Relaxed point defects in MgTi4Ni5Pd10 (P4/m)

Each is one defect in a periodic cell, named by the atoms that it adds and removes. Nearby atoms may have rearranged, and its site needn't be the most stable one. Unless it was free, the lattice is the bulk crystal's, which may come from another functional.

One Ti vacancy (Mg3Ni15Pd30Ti11, net moment 4.3 μB), relaxed in r2SCAN:
59
Lattice="0 8.587 3.7278 -8.587 0 3.7278 0 0 11.1834" pbc="T T T"
Pd -4.295 0.013 1.942
Pd -0.876 1.737 1.868
Ni -2.579 0.857 3.727
Ti -1.691 3.424 3.725
Ni -0.881 5.932 3.728
Pd -4.29 0.003 5.515
Pd -6.821 0.885 5.522
Pd -3.46 2.572 5.52
Pd -6.001 3.444 5.525
Pd -0.865 1.731 5.582
Pd -2.573 5.135 5.592
Pd -5.136 6.009 5.599
Pd -1.732 7.701 5.608
Mg -8.523 0.011 7.418
Ni -2.667 0.885 7.429
Ti -5.18 1.692 7.406
Ni -7.689 2.645 7.434
Ti -1.749 3.381 7.419
Ni -4.296 4.275 7.442
Ti -6.86 5.131 7.422
Ni -0.875 5.922 7.457
Ti -3.404 6.86 7.464
Ni -5.967 7.654 7.46
Pd -4.296 0.016 9.319
Pd -6.836 0.881 9.322
Pd -0.898 1.741 9.325
Pd -3.461 2.577 9.319
Pd -6.004 3.435 9.32
Pd -8.577 4.282 9.322
Pd -0.017 4.294 9.326
Pd -2.586 5.127 9.324
Pd -5.139 5.986 9.322
Pd -7.702 6.827 9.315
Pd -1.717 7.705 9.308
Ti -3.433 6.941 11.138
Mg -8.551 0.025 11.217
Ni -2.675 0.89 11.211
Ti -5.185 1.699 11.235
Ni -7.698 2.652 11.207
Ti -1.748 3.387 11.223
Ni -4.304 4.282 11.2
Ti -6.863 5.121 11.225
Ni -0.885 5.941 11.182
Ni -5.92 7.721 11.159
Pd -0.005 4.3 13.04
Pd -2.583 5.152 13.043
Pd -5.133 6.03 13.039
Pd -7.705 6.852 13.044
Pd -1.755 7.715 13.042
Pd -6.829 0.895 13.114
Pd -3.466 2.581 13.121
Pd -6.004 3.456 13.112
Ni -7.766 2.655 14.909
Ni -4.274 4.377 14.909
Ti -6.891 5.197 14.905
Ti -3.442 6.928 14.948
Ni -5.925 7.724 14.931
Mg -0.024 8.577 14.914
Pd -7.716 6.851 16.78
